Relaxed crystal structures

Cu2MgSiSeS3 (Cm), relaxed in HSE06:
{"group": "Cm", "cell": {"a": 7.763, "b": 7.735, "c": 6.494, "beta": 126.14}, "sites": [["Cu", "4b", 0, 0.2367, 0], ["Mg", "2a", 0.4936, 0, 0.4755], ["Si", "2a", 0.9847, 0, 0.4837], ["Se", "2a", 0.3472, 0, 0.7432], ["S", "2a", 0.8859, 0, 0.7296], ["S", "4b", 0.3669, 0.2774, 0.2395]]}

MgSe2 (Pa-3), relaxed in HSE06:
{"group": "Pa-3", "cell": {"a": 6.461}, "sites": [["Mg", "4a", 0, 0, 0], ["Se", "8c", 0.3944, 0.3944, 0.3944]]}

MgSe (Fm-3m), relaxed in HSE06:
{"group": "Fm-3m", "cell": {"a": 5.468}, "sites": [["Mg", "4a", 0, 0, 0], ["Se", "4b", 0.5, 0.5, 0.5]]}

Mg4Se3S (R3m), relaxed in HSE06:
{"group": "R3m", "cell": {"a": 4.16, "c": 40.797}, "sites": [["Mg", "3a", 0, 0, 0], ["Mg", "3a", 0, 0, 0.2483], ["Mg", "3a", 0, 0, 0.4965], ["Mg", "3a", 0, 0, 0.7447], ["Se", "3a", 0, 0, 0.1851], ["Se", "3a", 0, 0, 0.4333], ["Se", "3a", 0, 0, 0.9368], ["S", "3a", 0, 0, 0.6846]]}
